Relaxed structures: MoTe2 on MoTeSe

In the stack, the two sheets are strained by up to about 3% to share a cell.

The stack (Mo25Se13Te37), relaxed in r2SCAN+rVV10:
75
Lattice="12.3076 0 0 -6.1538 10.6587 0 0 0 24.7331" pbc="T T F"
Te 7.1 0.273 6.996
Te 3.787 1.093 6.997
Te 0.473 1.913 6.996
Te 9.468 2.733 6.997
Te 6.154 3.553 6.996
Te 2.84 4.373 6.996
Te -0.473 5.193 6.996
Te 8.521 6.013 6.996
Te 5.207 6.833 6.997
Te 1.893 7.652 6.996
Te -1.42 8.472 6.996
Te -4.734 9.292 6.997
Te 4.26 10.112 6.997
Mo 0 0 8.853
Mo 8.993 0.819 8.852
Mo 5.68 1.64 8.852
Mo 2.368 2.46 8.852
Mo -0.946 3.278 8.851
Mo 8.048 4.098 8.852
Mo 4.735 4.921 8.852
Mo 1.421 5.74 8.85
Mo -1.894 6.558 8.851
Mo 7.101 7.379 8.853
Mo 3.787 8.2 8.852
Mo 0.472 9.019 8.851
Mo -2.841 9.839 8.853
Se 7.097 0.274 10.465
Se 3.789 1.094 10.465
Se 0.477 1.914 10.462
Se 9.468 2.731 10.464
Se 6.155 3.553 10.466
Se 2.844 4.376 10.459
Se -0.472 5.19 10.455
Se 8.521 6.008 10.463
Se 5.206 6.834 10.464
Se 1.89 7.655 10.457
Se -1.423 8.47 10.46
Se -4.734 9.291 10.465
Se 4.258 10.113 10.465
Te 2.361 0.171 14.142
Te 8.516 0.171 14.142
Te -0.72 1.947 14.144
Te 5.439 1.946 14.14
Te 2.359 3.719 14.147
Te 8.512 3.724 14.142
Te 5.439 5.496 14.143
Te -3.792 7.278 14.143
Te 2.364 7.273 14.149
Te -0.712 9.056 14.146
Te 5.439 9.051 14.142
Te -0.718 5.502 14.151
Mo 0.31 0.17 15.937
Mo 6.465 0.171 15.939
Mo 3.387 1.945 15.938
Mo 9.54 1.947 15.938
Mo 0.309 3.722 15.939
Mo 6.463 3.722 15.939
Mo -2.768 5.5 15.939
Mo 3.387 5.498 15.939
Mo 0.311 7.276 15.939
Mo 6.463 7.276 15.937
Mo -2.767 9.053 15.937
Mo 3.388 9.053 15.938
Te 2.361 0.17 17.73
Te 8.515 0.17 17.73
Te -0.716 1.946 17.73
Te 5.438 1.946 17.73
Te 2.361 3.723 17.73
Te 8.515 3.723 17.73
Te -0.716 5.499 17.73
Te 5.438 5.499 17.73
Te -3.793 7.276 17.73
Te 2.361 7.276 17.73
Te -0.716 9.052 17.73
Te 5.438 9.052 17.73
